Relaxed structures: P42/mnm SnO2(100) on P-3m1 CaZn2P2(10-11)

4 cells of SnO2(100) on 2 of CaZn2P2(10-11), with [012] along [2-1-1-3]; the film is strained by +2.3% and −2.0% in the plane and −0.3% along its normal. The learned potential PET-MAD placed the film on the substrate, for up to three pairs of terminations. DFT then relaxed up to 6 Å on each side of the interface, with the rest of the substrate held and the rest of the film rigid, and the same atoms of each slab alone.

The strained slab of P42/mnm SnO2(100) alone (64 O and 32 Sn atoms), relaxed in r2SCAN+rVV10:
96
Lattice="2.0019 7.6242 0 -8.0074 0 0 0 0 32" pbc="T T F"
O -1.549 0.598 6.65
O -7.054 2.504 6.65
O -4.552 4.41 6.65
O -2.05 6.316 6.65
Sn 0.067 1.077 7.702
Sn -5.438 2.983 7.702
Sn -2.936 4.889 7.702
Sn -0.433 6.795 7.702
O -6.001 1.149 8.567
O -3.499 3.055 8.566
O -0.997 4.962 8.567
O 1.505 6.867 8.567
O -3.303 0.259 9.182
O -0.8 2.165 9.182
O -6.306 4.071 9.182
O -3.803 5.977 9.182
Sn -5.151 0.077 10.085
Sn -2.648 1.983 10.085
Sn -0.146 3.889 10.085
Sn -5.651 5.795 10.085
O -4.475 1.773 11.012
O -1.972 3.679 11.012
O 0.53 5.585 11.012
O -4.975 7.491 11.012
O -1.72 0.815 11.516
O -7.225 2.721 11.515
O -4.723 4.628 11.516
O -2.22 6.533 11.515
Sn 0.102 1.033 12.446
Sn -5.403 2.939 12.446
Sn -2.9 4.845 12.446
Sn -0.398 6.751 12.446
O -6.088 1.251 13.389
O -3.585 3.157 13.389
O -1.083 5.063 13.389
O 1.419 6.969 13.389
O -3.335 0.297 13.874
O -0.833 2.203 13.874
O -6.338 4.109 13.874
O -3.835 6.015 13.874
Sn -5.152 0.079 14.816
Sn -2.65 1.985 14.816
Sn -0.148 3.891 14.816
Sn -5.653 5.797 14.816
O -4.469 1.766 15.757
O -1.966 3.673 15.757
O 0.536 5.579 15.757
O -4.969 7.485 15.757
O -1.716 0.813 16.244
O -7.221 2.719 16.244
O -4.719 4.625 16.244
O -2.217 6.531 16.244
Sn 0.102 1.033 17.186
Sn -5.403 2.939 17.186
Sn -2.9 4.845 17.186
Sn -0.398 6.751 17.186
O -6.088 1.251 18.128
O -3.585 3.157 18.128
O -1.083 5.063 18.128
O 1.419 6.969 18.128
O -3.335 0.297 18.614
O -0.833 2.203 18.614
O -6.338 4.109 18.614
O -3.835 6.015 18.614
Sn -5.152 0.079 19.555
Sn -2.65 1.985 19.555
Sn -0.148 3.891 19.555
Sn -5.653 5.797 19.555
O -4.471 1.765 20.487
O -1.968 3.671 20.487
O 0.534 5.577 20.487
O -4.971 7.483 20.487
O -1.721 0.817 20.994
O -7.226 2.723 20.994
O -4.724 4.629 20.994
O -2.221 6.535 20.994
Sn 0.106 1.028 21.92
Sn -5.399 2.934 21.92
Sn -2.897 4.84 21.92
Sn -0.394 6.746 21.92
O -6.056 1.212 22.825
O -3.553 3.118 22.825
O -1.051 5.024 22.825
O 1.451 6.93 22.825
O -3.251 0.197 23.436
O -0.749 2.103 23.436
O -6.254 4.009 23.436
O -3.752 5.915 23.436
Sn -5.182 0.118 24.305
Sn -2.68 2.024 24.305
Sn -0.178 3.93 24.305
Sn -5.683 5.836 24.305
O -4.289 1.537 25.363
O -1.787 3.443 25.363
O 0.715 5.349 25.363
O -4.79 7.255 25.363
